Relaxed point defects in CuAlO2 (R-3m)

Each is one defect in a periodic cell, named by the atoms that it adds and removes. Nearby atoms may have rearranged, and its site needn't be the most stable one. Unless it was free, the lattice is the bulk crystal's, which may come from another functional.

O in place of one Al atom (Al19Cu20O41, charge +1), loosely relaxed in r2SCAN:
80
Lattice="0 9.8551 0 7.1123 4.1063 -5.6476 -7.1123 4.1063 -5.6476" pbc="T T T"
O -1.406 10.665 -9.459
O -1.416 15.59 -9.458
O 0.013 8.206 -9.438
O 1.427 10.675 -9.437
O -0.005 13.138 -9.434
O 1.414 15.613 -9.397
Al -1.42 7.375 -8.494
Al 1.425 7.404 -8.451
Al -2.834 9.839 -8.495
Al 0.011 9.854 -8.476
Al 2.857 9.874 -8.463
Al -1.416 12.311 -8.483
Al 1.42 12.323 -8.464
Al -2.853 14.759 -8.481
Al -0.007 14.78 -8.467
Al 2.838 14.795 -8.45
O -2.832 6.544 -7.524
O -0.01 6.572 -7.505
O 2.842 6.59 -7.485
O -4.217 8.967 -7.51
O -1.411 9.021 -7.548
O 1.42 9.044 -7.486
O 4.28 9.059 -7.507
O -2.777 11.479 -7.51
O 0.009 11.495 -7.511
O 2.857 11.514 -7.517
O -4.273 13.947 -7.489
O -1.423 13.958 -7.509
O 1.41 13.969 -7.486
O 4.252 13.977 -7.514
Cu -5.693 6.559 -5.651
Cu -2.842 6.557 -5.663
Cu 5.695 6.567 -5.669
Cu -4.275 9.009 -5.65
Cu -1.593 9.128 -5.728
Cu 0.009 11.501 -5.653
Cu 2.856 11.491 -5.653
Cu 5.717 11.513 -5.684
Cu 4.263 13.946 -5.663
Cu -4.265 4.115 -5.635
Cu -1.415 4.113 -5.647
Cu 1.421 4.108 -5.629
Cu 7.104 4.2 -5.646
Cu 0.01 6.474 -5.649
Cu 2.852 6.581 -5.634
Cu 1.399 9.013 -5.612
Cu 4.26 9.035 -5.644
Cu 7.105 9.026 -5.645
Cu -5.518 11.399 -5.569
Cu -2.832 11.518 -5.649
O -1.711 9.219 -3.97
O 0.045 6.438 -3.85
O -4.276 4.127 -3.773
O -1.422 4.114 -3.789
O 1.434 4.088 -3.776
O 4.274 4.081 -3.812
O 2.863 6.549 -3.783
O -2.835 6.581 -3.807
O -4.332 9.047 -3.789
O 1.467 9.017 -3.782
O 4.26 9.013 -3.781
O -0.001 11.494 -3.801
O 2.836 11.467 -3.79
O -2.891 11.559 -3.788
Al -2.828 8.247 -2.883
Al -1.442 10.67 -2.87
Al -2.847 3.311 -2.817
Al 0.002 3.283 -2.826
Al 2.85 3.254 -2.833
Al -1.39 5.785 -2.836
Al 1.446 5.751 -2.778
O 0 8.206 -2.822
Al 2.831 8.174 -2.767
Al 1.394 10.634 -2.812
O -1.43 2.478 -1.875
O 1.425 2.451 -1.861
O -1.461 7.404 -1.866
O 0.005 4.926 -1.849
O -0.042 9.982 -1.798
O 1.716 7.201 -1.679

O in place of one Al atom (Al19Cu20O41, charge -1), relaxed in r2SCAN:
80
Lattice="0 9.8551 0 7.1123 4.1063 -5.6476 -7.1123 4.1063 -5.6476" pbc="T T T"
O 0.002 8.252 -9.46
O -1.417 10.672 -9.474
O 1.407 10.67 -9.475
O -0.005 13.14 -9.468
O -1.461 15.575 -9.451
O 1.452 15.579 -9.452
Al -1.427 7.395 -8.51
Al 1.418 7.394 -8.507
Al -2.856 9.86 -8.488
Al -0.007 9.861 -8.486
Al 2.846 9.859 -8.491
Al -1.428 12.32 -8.5
Al 1.416 12.32 -8.499
Al -2.862 14.771 -8.482
Al -0.007 14.781 -8.503
Al 2.854 14.77 -8.484
O -0.007 6.577 -7.563
O -2.832 6.573 -7.535
O 2.82 6.57 -7.532
O -4.235 8.998 -7.534
O -1.42 9.034 -7.537
O 1.408 9.034 -7.538
O 4.223 8.994 -7.537
O -2.796 11.498 -7.537
O -0.005 11.5 -7.546
O 2.783 11.496 -7.537
O -4.248 13.97 -7.52
O -1.413 13.963 -7.525
O 1.402 13.964 -7.526
O 4.24 13.966 -7.52
Cu -4.216 4.134 -5.675
Cu 4.207 4.135 -5.677
Cu -0.002 6.54 -5.682
Cu -5.686 6.553 -5.687
Cu -2.833 6.571 -5.681
Cu 2.843 6.578 -5.679
Cu 5.681 6.569 -5.688
Cu -4.267 9.021 -5.673
Cu -1.446 9.039 -5.671
Cu 4.235 9.023 -5.676
Cu 1.444 9.054 -5.675
Cu -5.54 11.413 -5.676
Cu 5.503 11.395 -5.676
Cu -2.837 11.486 -5.673
Cu -0.006 11.521 -5.683
Cu 2.828 11.49 -5.675
Cu -1.415 13.956 -5.662
Cu 1.401 13.962 -5.662
O -0.005 6.377 -3.887
O -1.599 9.126 -3.883
O 1.595 9.13 -3.888
O -4.292 4.103 -3.822
O -1.449 4.083 -3.807
O 1.439 4.085 -3.808
O 4.282 4.106 -3.827
O -2.883 6.554 -3.839
O 2.872 6.557 -3.837
O -4.313 9.028 -3.81
O 4.3 9.027 -3.813
O -2.875 11.517 -3.812
O -0.002 11.52 -3.84
O 2.868 11.523 -3.816
Al -2.852 3.283 -2.853
Al 2.844 3.287 -2.851
Al -1.391 5.792 -2.873
Al 1.382 5.797 -2.87
Al -2.789 8.211 -2.87
Al 2.779 8.216 -2.868
Al -1.397 10.618 -2.871
Al 1.394 10.62 -2.873
Al -0.004 3.281 -2.848
O -1.454 2.485 -1.893
O 1.45 2.487 -1.891
O -0.003 4.907 -1.871
O -1.687 7.237 -1.816
O 1.672 7.248 -1.813
O 0.001 10.133 -1.824
O -0.026 8.198 -0.112
Cu 0.016 0.172 -0.039
Cu -0.008 4.866 -0.03

O in place of one Al atom (Al19Cu20O41, charge -3), loosely relaxed in r2SCAN:
80
Lattice="0 9.8551 0 7.1123 4.1063 -5.6476 -7.1123 4.1063 -5.6476" pbc="T T T"
O -1.409 10.667 -9.46
O 1.393 10.658 -9.462
O 0.003 8.206 -9.411
O -0.003 13.146 -9.437
O 1.41 15.598 -9.41
O -1.405 15.599 -9.335
Al 1.419 7.384 -8.468
Al -0.006 9.849 -8.484
Al 2.83 9.839 -8.488
Al -2.851 9.87 -8.483
Al -1.425 12.318 -8.497
Al 1.406 12.308 -8.496
Al -2.846 14.777 -8.484
Al 2.853 14.771 -8.485
Al -1.417 7.402 -8.435
Al 0.008 14.778 -8.432
O 4.221 8.979 -7.552
O 2.771 11.485 -7.552
O -2.837 6.579 -7.522
O 0.017 6.584 -7.484
O 2.831 6.557 -7.52
O -4.227 9.009 -7.544
O -1.413 9.043 -7.513
O 1.413 9.031 -7.521
O -2.775 11.501 -7.539
O -0.003 11.492 -7.54
O -1.407 13.947 -7.505
O 4.234 13.945 -7.522
O -4.218 13.983 -7.518
O 1.416 13.952 -7.511
Cu -5.69 6.559 -5.688
Cu -2.905 6.552 -5.686
Cu 2.863 6.56 -5.666
Cu 5.694 6.566 -5.681
Cu -4.286 9.039 -5.684
Cu 4.262 9 -5.681
Cu 1.453 9.053 -5.653
Cu -2.845 11.487 -5.665
Cu -0.008 11.503 -5.675
Cu 2.82 11.502 -5.682
Cu -4.279 13.946 -5.666
Cu -1.425 13.916 -5.656
Cu 4.281 13.938 -5.664
Cu 1.432 4.108 -5.647
Cu -7.054 4.229 -5.635
Cu 0.015 6.574 -5.628
Cu -1.437 9.052 -5.645
Cu -5.608 11.472 -5.642
Cu 6.048 11.784 -5.431
O -2.922 6.518 -3.858
O 1.603 9.139 -3.861
O -4.3 4.08 -3.802
O -1.445 4.059 -3.809
O 1.439 4.106 -3.798
O 4.304 4.108 -3.797
O -0.013 6.393 -3.84
O 2.881 6.563 -3.826
O -4.332 9.03 -3.812
O 4.318 9.043 -3.81
O -1.598 9.104 -3.85
O -2.874 11.5 -3.793
O 0.008 11.522 -3.831
O 2.892 11.534 -3.813
Al 2.854 3.303 -2.857
Al -1.405 5.719 -2.928
Al -2.858 8.213 -2.923
Al 1.421 10.644 -2.862
Al -2.851 3.256 -2.844
Al 0.012 3.273 -2.831
Al 1.389 5.827 -2.826
Al 2.79 8.219 -2.846
Al -1.359 10.586 -2.818
O -1.449 2.486 -1.891
O 1.475 2.522 -1.901
O -0.015 4.913 -1.867
O -1.84 7.126 -1.864
O 1.717 7.261 -1.783
O 0.075 10.221 -1.773
O -0.732 8.038 -1.484
Cu -0.009 4.939 -0.012

O in place of one Al atom (Al19Cu20O41, charge -5), loosely relaxed in r2SCAN:
80
Lattice="0 9.8551 0 7.1123 4.1063 -5.6476 -7.1123 4.1063 -5.6476" pbc="T T T"
Cu 0.005 13.174 -11.257
O -0.004 8.166 -9.498
O -1.39 10.612 -9.395
O 1.42 10.655 -9.388
O 0.022 13.144 -9.406
O -1.448 15.563 -9.401
O 1.391 15.585 -9.391
Al -1.437 7.342 -8.476
Al 1.409 7.375 -8.491
Al -2.824 9.766 -8.412
Al 0.016 9.816 -8.424
Al 2.85 9.85 -8.431
Al -1.389 12.292 -8.438
Al 1.422 12.312 -8.431
Al -2.911 14.701 -8.416
Al -0.02 14.764 -8.431
Al 2.83 14.774 -8.427
O 1.435 8.967 -7.559
O -2.858 6.504 -7.499
O -0.014 6.564 -7.51
O 2.802 6.553 -7.487
O -4.199 8.956 -7.457
O -1.383 8.954 -7.512
O 4.218 9.024 -7.465
O -2.725 11.404 -7.46
O 0.01 11.516 -7.535
O 2.797 11.494 -7.471
O -1.379 13.958 -7.467
O 1.405 13.971 -7.462
O -4.077 13.799 -7.385
O 4.213 13.987 -7.432
Cu 1.684 8.67 -5.68
Cu -1.399 4.135 -5.576
Cu 1.375 4.104 -5.58
Cu 4.204 4.085 -5.593
Cu -0.003 6.55 -5.625
Cu 2.872 6.523 -5.594
Cu 5.655 6.536 -5.589
Cu -5.695 6.588 -5.585
Cu -2.823 6.601 -5.621
Cu -4.176 8.998 -5.593
Cu -1.404 9.023 -5.593
Cu 4.25 8.974 -5.593
Cu -5.662 11.424 -5.594
Cu -2.81 11.458 -5.59
Cu 2.817 11.488 -5.6
Cu 5.633 11.455 -5.612
Cu -0.16 11.836 -5.644
Cu -4.206 13.927 -5.604
O 0.371 10.022 -5.266
O -4.272 4.094 -3.765
O 0.013 6.379 -3.825
O -2.887 6.57 -3.753
O 1.829 8.776 -3.844
O -1.7 9.164 -3.789
O 4.256 4.012 -3.749
O -1.481 4.149 -3.694
O 1.435 4.093 -3.716
O 2.942 6.44 -3.726
O -4.331 9.036 -3.72
O 4.393 8.984 -3.734
O 2.717 11.398 -3.722
O -2.916 11.54 -3.724
O -0.17 11.734 -3.736
Al 1.026 10.301 -3.552
Al -2.864 3.305 -2.771
Al -1.387 5.84 -2.796
Al 1.411 5.788 -2.802
Al -2.801 8.218 -2.767
Al -1.454 10.667 -2.78
Al 2.771 3.204 -2.736
Al -0.018 3.324 -2.691
Al 2.889 8.113 -2.655
O 0.05 10.031 -1.986
O -1.508 2.5 -1.773
O -0.027 4.966 -1.801
O -1.611 7.308 -1.755
O 1.381 2.654 -1.72
O 1.65 7.204 -1.713
Cu 0.102 9.861 -0.143

O in place of one Al atom (Al19Cu20O41, charge -2, atomic moments summing to 1 μB), relaxed in r2SCAN:
80
Lattice="0 9.8551 0 7.1123 4.1063 -5.6476 -7.1123 4.1063 -5.6476" pbc="T T T"
O -1.413 10.671 -9.474
O 1.407 10.67 -9.473
O -0.005 13.141 -9.465
O 0.004 8.251 -9.447
O -1.473 15.568 -9.435
O 1.456 15.584 -9.434
Al -1.424 7.392 -8.512
Al 1.418 7.392 -8.504
Al -2.853 9.861 -8.49
Al -0.004 9.858 -8.488
Al 2.846 9.859 -8.491
Al -1.428 12.319 -8.501
Al 1.418 12.32 -8.502
Al -2.864 14.772 -8.477
Al -0.005 14.785 -8.505
Al 2.856 14.772 -8.484
O -0.008 6.575 -7.558
O -0.003 11.499 -7.55
O -2.835 6.576 -7.534
O 2.828 6.572 -7.531
O -4.233 9.001 -7.54
O -1.418 9.032 -7.54
O 1.413 9.033 -7.538
O 4.223 8.991 -7.539
O -2.789 11.496 -7.542
O 2.779 11.495 -7.541
O -4.245 13.971 -7.521
O -1.411 13.958 -7.524
O 1.403 13.961 -7.527
O 4.243 13.966 -7.521
Cu -4.223 4.13 -5.674
Cu 4.216 4.135 -5.677
Cu -0.013 6.547 -5.679
Cu -5.69 6.559 -5.689
Cu -2.843 6.573 -5.681
Cu 2.847 6.575 -5.681
Cu 5.688 6.567 -5.69
Cu -4.26 9.03 -5.675
Cu -1.441 9.038 -5.673
Cu 1.438 9.044 -5.677
Cu 4.232 9.021 -5.675
Cu -5.535 11.442 -5.676
Cu 5.463 11.373 -5.668
Cu -2.836 11.486 -5.674
Cu -0.005 11.519 -5.689
Cu 2.82 11.488 -5.676
Cu -1.413 13.957 -5.662
Cu 1.404 13.967 -5.663
O -0.007 6.382 -3.883
O -1.6 9.126 -3.882
O 1.6 9.135 -3.891
O -4.291 4.103 -3.82
O -1.449 4.089 -3.806
O 1.442 4.093 -3.808
O 4.285 4.105 -3.824
O -2.888 6.552 -3.841
O 2.88 6.554 -3.842
O -4.312 9.03 -3.808
O 4.301 9.029 -3.81
O -2.871 11.519 -3.808
O -0.002 11.532 -3.847
O 2.866 11.525 -3.813
Al -2.848 3.282 -2.852
Al -0.001 3.287 -2.851
Al 2.844 3.29 -2.852
Al -1.393 5.796 -2.87
Al 1.384 5.809 -2.867
Al -2.788 8.211 -2.87
Al 2.78 8.214 -2.871
Al -1.388 10.615 -2.87
Al 1.391 10.623 -2.877
O -1.448 2.488 -1.897
O 1.449 2.492 -1.897
O -0.003 4.911 -1.872
O -1.705 7.229 -1.817
O 1.68 7.256 -1.826
O 0.009 10.133 -1.836
O -0.074 8.156 -0.093
Cu 0.031 0.143 -0.041
Cu -0.002 4.875 -0.03

O in place of one Al atom (Al19Cu20O41, charge -4, atomic moments summing to 1 μB), loosely relaxed in r2SCAN:
80
Lattice="0 9.8551 0 7.1123 4.1063 -5.6476 -7.1123 4.1063 -5.6476" pbc="T T T"
Cu -0.009 13.156 -11.257
O -0.015 8.167 -9.474
O -1.416 10.616 -9.406
O 1.406 10.644 -9.396
O 0 13.131 -9.399
O -1.434 15.56 -9.388
O 1.389 15.579 -9.381
Al -1.431 7.347 -8.465
Al 1.402 7.371 -8.482
Al -1.424 12.284 -8.456
Al -2.844 9.787 -8.426
Al 0.002 9.816 -8.445
Al 2.841 9.852 -8.422
Al 1.421 12.298 -8.431
Al -2.886 14.722 -8.4
Al -0.02 14.757 -8.429
Al 2.832 14.763 -8.432
O -2.818 6.528 -7.457
O -0.013 6.556 -7.496
O 2.797 6.553 -7.474
O -4.212 8.959 -7.462
O -1.391 8.978 -7.496
O 1.404 8.962 -7.527
O 4.207 9.01 -7.465
O -2.771 11.426 -7.47
O -0.027 11.496 -7.529
O 2.824 11.505 -7.509
O -1.403 13.938 -7.46
O 1.399 13.951 -7.459
O 4.232 13.969 -7.459
O -4.179 13.85 -7.443
Cu -1.436 4.106 -5.581
Cu 1.412 4.092 -5.586
Cu -2.835 6.55 -5.608
Cu -0.005 6.527 -5.624
Cu 2.839 6.515 -5.602
Cu 5.653 6.525 -5.603
Cu -5.705 6.552 -5.611
Cu 1.503 8.689 -5.624
Cu -4.269 9.011 -5.606
Cu -1.473 9.01 -5.624
Cu 4.273 9.003 -5.602
Cu -5.686 11.419 -5.586
Cu -2.852 11.472 -5.598
Cu 2.897 11.543 -5.603
Cu 5.608 11.458 -5.614
Cu -0.235 11.707 -5.639
Cu -4.277 13.931 -5.625
Cu 4.224 13.87 -5.604
O 1.173 10.503 -5.311
O -4.289 4.09 -3.765
O -0.001 6.341 -3.834
O -2.878 6.548 -3.766
O 1.622 8.76 -3.794
O -1.635 9.152 -3.834
O 4.272 4.04 -3.74
O -1.481 4.113 -3.711
O 1.431 4.068 -3.73
O 2.903 6.46 -3.745
O -4.329 9.035 -3.742
O 4.324 8.987 -3.741
O -2.921 11.526 -3.73
O 2.855 11.471 -3.678
O -0.186 11.651 -3.749
Al 1.238 10.445 -3.346
Al -2.869 3.287 -2.778
Al -1.392 5.817 -2.793
Al 1.388 5.774 -2.8
Al -2.78 8.206 -2.793
Al -1.427 10.636 -2.776
Al 2.805 3.225 -2.733
Al -0.025 3.292 -2.716
Al 2.82 8.118 -2.689
O 0.06 10.055 -1.922
O -1.507 2.487 -1.786
O 1.394 2.585 -1.771
O -0.03 4.928 -1.806
O -1.591 7.298 -1.77
O 1.631 7.185 -1.703
Cu 0.072 9.859 -0.099

Cu in place of one O atom (Al20Cu21O39, charge +1), loosely relaxed in r2SCAN:
80
Lattice="0 9.8551 0 7.1123 4.1063 -5.6476 -7.1123 4.1063 -5.6476" pbc="T T T"
Cu 0.002 13.131 -11.284
Cu 0.02 17.026 -10.279
O -1.447 10.691 -9.438
O 1.444 10.69 -9.439
O 0 13.129 -9.42
O -1.429 15.56 -9.412
O 1.427 15.557 -9.409
Al -2.851 9.841 -8.476
Al 2.853 9.842 -8.477
Al 0 9.897 -8.521
Al -1.432 12.313 -8.455
Al 1.432 12.312 -8.454
Al -1.509 7.347 -8.373
Al 1.512 7.348 -8.364
Al -2.878 14.744 -8.437
Al -0.001 14.734 -8.43
Al 2.878 14.742 -8.435
O -1.369 9.006 -7.571
O 1.371 9.007 -7.569
O -2.879 6.529 -7.475
O 2.883 6.529 -7.474
O 0 6.578 -7.522
O -4.255 9.016 -7.495
O 4.258 9.018 -7.497
O -2.842 11.476 -7.499
O 0 11.491 -7.515
O 2.845 11.476 -7.5
O -4.293 13.939 -7.499
O -1.431 13.948 -7.487
O 1.432 13.947 -7.488
O 4.295 13.937 -7.501
Cu -5.59 6.678 -5.652
Cu 5.584 6.688 -5.652
Cu -1.373 9.007 -5.675
Cu 1.386 9.016 -5.673
Cu -5.552 11.352 -5.654
Cu 5.567 11.363 -5.654
Cu -0.001 11.492 -5.657
Cu -1.422 4.099 -5.63
Cu 1.423 4.097 -5.629
Cu -2.851 6.538 -5.621
Cu 2.852 6.537 -5.619
Cu -0.001 6.567 -5.638
Cu -4.239 9.016 -5.635
Cu 4.235 9.025 -5.637
Cu -2.841 11.48 -5.639
Cu 2.843 11.475 -5.642
Cu -4.369 13.93 -5.628
Cu 4.363 13.928 -5.63
O -4.254 4.075 -3.757
O -1.42 4.102 -3.775
O 1.42 4.102 -3.775
O 4.255 4.073 -3.759
O -2.844 6.549 -3.772
O 2.845 6.549 -3.771
O 0 6.558 -3.776
O -4.26 9.017 -3.77
O -1.429 9.004 -3.81
O 1.429 9.004 -3.807
O 4.258 9.021 -3.772
O -2.847 11.479 -3.777
O 0 11.511 -3.807
O 2.845 11.479 -3.78
Al -1.412 10.654 -2.856
Al 1.413 10.653 -2.854
Al -2.822 3.271 -2.826
Al 0.001 3.279 -2.825
Al 2.823 3.27 -2.826
Al -1.417 5.737 -2.815
Al 1.419 5.737 -2.815
Al -2.835 8.193 -2.819
Al 0.002 8.207 -2.812
Al 2.835 8.194 -2.818
O -1.418 2.458 -1.864
O 1.42 2.455 -1.863
O -1.425 7.372 -1.857
O 1.429 7.371 -1.856
O -0.001 9.865 -1.928
O 0.002 4.915 -1.849
Cu -0.015 0.743 -0.134

Cu in place of one O atom (Al20Cu21O39, charge +3), loosely relaxed in r2SCAN:
80
Lattice="0 9.8551 0 7.1123 4.1063 -5.6476 -7.1123 4.1063 -5.6476" pbc="T T T"
Cu 0.373 17.074 -10.57
O -1.404 10.71 -9.399
O 1.392 10.681 -9.409
O -0.002 13.17 -9.427
O -1.424 15.643 -9.42
O 1.404 15.658 -9.441
Al -2.844 9.859 -8.476
Al 2.844 9.866 -8.471
Al 1.434 12.368 -8.46
Al -0.01 14.787 -8.463
Al -1.439 12.373 -8.443
Al -2.891 14.762 -8.44
Al 2.893 14.758 -8.443
Al -1.56 7.323 -8.337
Al 1.565 7.34 -8.262
Al -0.001 10.042 -8.342
O 0.002 6.651 -7.562
O -1.336 9.004 -7.593
O 1.35 9.022 -7.561
O -2.911 6.533 -7.454
O 2.923 6.524 -7.452
O -4.237 9.012 -7.501
O 4.24 9.023 -7.494
O -2.829 11.494 -7.496
O 2.827 11.5 -7.499
O 0.005 11.607 -7.458
O -4.296 13.94 -7.479
O 4.298 13.941 -7.497
O -1.431 14.01 -7.494
O 1.431 14.017 -7.512
Cu -0.012 6.599 -5.653
Cu -1.371 9.002 -5.681
Cu 1.376 9.014 -5.657
Cu -5.457 11.21 -5.689
Cu -1.416 4.134 -5.629
Cu 1.416 4.124 -5.642
Cu -2.867 6.543 -5.606
Cu 2.871 6.543 -5.604
Cu -5.686 6.601 -5.619
Cu 5.556 6.864 -5.6
Cu -4.221 8.982 -5.642
Cu -7.105 9.054 -5.642
Cu 4.219 9.077 -5.635
Cu -2.819 11.488 -5.64
Cu 2.831 11.5 -5.639
Cu 5.627 11.486 -5.642
Cu 0.009 11.552 -5.613
Cu -4.365 13.922 -5.612
Cu 4.323 13.933 -5.627
O -1.428 4.099 -3.77
O 1.425 4.096 -3.782
O 4.297 4.086 -3.767
O -2.858 6.554 -3.767
O -0.006 6.551 -3.79
O 2.864 6.554 -3.773
O -4.264 9.04 -3.779
O -1.433 9.001 -3.818
O 1.429 9.011 -3.803
O 4.259 9.046 -3.773
O -2.847 11.496 -3.778
O -0.004 11.507 -3.775
O 2.842 11.493 -3.776
O -4.306 4.084 -3.746
Al -1.42 10.644 -2.892
Al -2.806 3.277 -2.817
Al 0.004 3.284 -2.81
Al 2.809 3.274 -2.816
Al -1.419 5.739 -2.81
Al 1.424 5.733 -2.83
Al -2.835 8.196 -2.817
Al 0.005 8.185 -2.828
Al 2.837 8.199 -2.814
Al 1.42 10.654 -2.839
O 1.437 7.355 -1.874
O 0.003 9.827 -1.922
O 1.41 2.447 -1.836
O -1.406 2.453 -1.824
O 0.004 4.92 -1.848
O -1.424 7.377 -1.849
Cu -0.378 0.837 -0.301

Cu in place of one O atom (Al20Cu21O39, charge -1), loosely relaxed in r2SCAN:
80
Lattice="0 9.8551 0 7.1123 4.1063 -5.6476 -7.1123 4.1063 -5.6476" pbc="T T T"
Cu 0.007 13.12 -11.267
Cu 0.012 7.886 -10.133
O -1.459 10.686 -9.4
O 1.461 10.691 -9.392
O 0 13.123 -9.404
O -1.427 15.557 -9.381
O 1.423 15.556 -9.381
Al -2.849 9.839 -8.455
Al 0 9.808 -8.515
Al 2.85 9.839 -8.456
Al -1.424 7.36 -8.358
Al -1.426 12.298 -8.448
Al 1.426 12.298 -8.444
Al -2.855 14.755 -8.438
Al -0.001 14.75 -8.437
Al 2.853 14.755 -8.439
Al 1.427 7.359 -8.345
O -2.863 6.542 -7.475
O 2.866 6.54 -7.473
O -4.268 9.021 -7.483
O -1.427 9.03 -7.495
O 1.428 9.031 -7.491
O 4.273 9.021 -7.485
O -2.858 11.488 -7.489
O -0.001 11.469 -7.521
O 2.863 11.489 -7.486
O -1.429 13.93 -7.479
O 1.43 13.93 -7.478
O -4.298 13.957 -7.528
O 4.299 13.959 -7.526
O 0.001 6.5 -7.412
Cu -1.473 9.005 -5.666
Cu 1.474 9.02 -5.663
Cu -0.001 11.523 -5.689
Cu -4.597 4.131 -5.625
Cu -1.423 4.105 -5.624
Cu 1.426 4.105 -5.623
Cu 4.546 4.134 -5.627
Cu -2.867 6.545 -5.612
Cu -0.002 6.475 -5.579
Cu 2.882 6.542 -5.611
Cu -5.569 6.68 -5.629
Cu 5.589 6.663 -5.631
Cu -4.274 9.017 -5.619
Cu 4.275 9.003 -5.622
Cu -2.89 11.503 -5.644
Cu 2.884 11.495 -5.645
Cu -5.753 11.591 -5.611
Cu 5.757 11.592 -5.61
O -0.001 11.556 -3.859
O -1.426 4.119 -3.768
O 1.428 4.121 -3.768
O -2.841 6.546 -3.752
O 2.841 6.548 -3.751
O -4.274 9.017 -3.755
O -1.482 8.969 -3.846
O 1.478 8.97 -3.845
O 4.272 9.018 -3.759
O -2.866 11.494 -3.794
O 2.865 11.494 -3.797
O -4.263 4.089 -3.739
O 4.26 4.092 -3.745
O -0.001 6.542 -3.742
Al 0 8.19 -2.868
Al -1.435 10.652 -2.94
Al 1.434 10.652 -2.938
Al -2.847 3.28 -2.827
Al 0.001 3.291 -2.836
Al 2.847 3.278 -2.826
Al -1.425 5.742 -2.78
Al 1.427 5.743 -2.779
Al -2.843 8.198 -2.802
Al 2.843 8.2 -2.803
O -0.006 9.834 -2.165
O -1.419 2.456 -1.894
O 1.42 2.457 -1.898
O 0.002 4.913 -1.834
O -1.413 7.394 -1.849
O 1.415 7.394 -1.848
Cu 0.021 0.91 -0.539

Cu in place of one O atom (Al20Cu21O39, charge -3), loosely relaxed in r2SCAN:
80
Lattice="0 9.8551 0 7.1123 4.1063 -5.6476 -7.1123 4.1063 -5.6476" pbc="T T T"
Cu -0.005 13.113 -11.262
Cu 0.006 7.917 -10.138
O 1.457 10.686 -9.38
O -0.002 13.111 -9.384
O -1.431 15.536 -9.379
O -1.461 10.7 -9.349
O 1.439 15.493 -9.349
Al -2.858 9.831 -8.451
Al -0.008 9.79 -8.521
Al 2.859 9.827 -8.453
Al -1.445 7.37 -8.402
Al 1.454 7.351 -8.425
Al -1.427 12.293 -8.428
Al 1.423 12.286 -8.435
Al 0.004 14.746 -8.433
Al 2.858 14.739 -8.424
Al -2.856 14.751 -8.439
O 4.283 13.945 -7.56
O -4.281 13.956 -7.565
O -2.866 6.527 -7.471
O 2.87 6.532 -7.476
O -4.295 9.034 -7.465
O -1.43 9.023 -7.487
O 1.426 9.019 -7.504
O 4.299 9.034 -7.47
O -2.871 11.489 -7.48
O 0.004 11.463 -7.504
O 2.867 11.476 -7.484
O -1.427 13.926 -7.475
O 1.427 13.906 -7.458
O -0.003 6.509 -7.44
Cu -1.492 8.997 -5.666
Cu 1.483 9.006 -5.681
Cu 0.019 11.52 -5.681
Cu -4.863 4.125 -5.612
Cu -1.412 4.121 -5.627
Cu 1.414 4.092 -5.612
Cu 4.875 4.212 -5.597
Cu -2.874 6.537 -5.609
Cu -0.011 6.478 -5.608
Cu 2.924 6.523 -5.613
Cu -5.58 6.662 -5.623
Cu 5.578 6.662 -5.621
Cu -4.313 9.023 -5.608
Cu 4.324 8.998 -5.613
Cu -2.95 11.511 -5.639
Cu 2.891 11.493 -5.643
Cu 5.762 11.617 -5.611
Cu -5.782 11.675 -5.609
O -1.479 8.962 -3.852
O 1.481 8.968 -3.866
O 0.012 11.554 -3.86
O -1.414 4.139 -3.78
O 1.418 4.127 -3.761
O -0.006 6.544 -3.765
O 4.281 9.012 -3.753
O -2.865 11.492 -3.795
O 2.865 11.501 -3.798
O -4.189 4.103 -3.703
O 4.198 4.09 -3.688
O 2.838 6.549 -3.749
O -2.838 6.554 -3.744
O -4.288 8.996 -3.749
Al 0.003 8.19 -2.885
Al 1.447 10.648 -2.932
Al -1.445 10.653 -2.925
Al -2.833 3.281 -2.821
Al -0.001 3.296 -2.845
Al 2.836 3.28 -2.807
Al -1.422 5.748 -2.783
Al 1.422 5.75 -2.785
Al -2.845 8.203 -2.799
Al 2.842 8.203 -2.804
O 0.001 9.831 -2.192
O -1.411 2.478 -1.944
O 1.414 2.466 -1.904
O -1.405 7.397 -1.86
O 1.404 7.392 -1.884
O 0 4.922 -1.845
Cu 0.002 0.916 -0.554
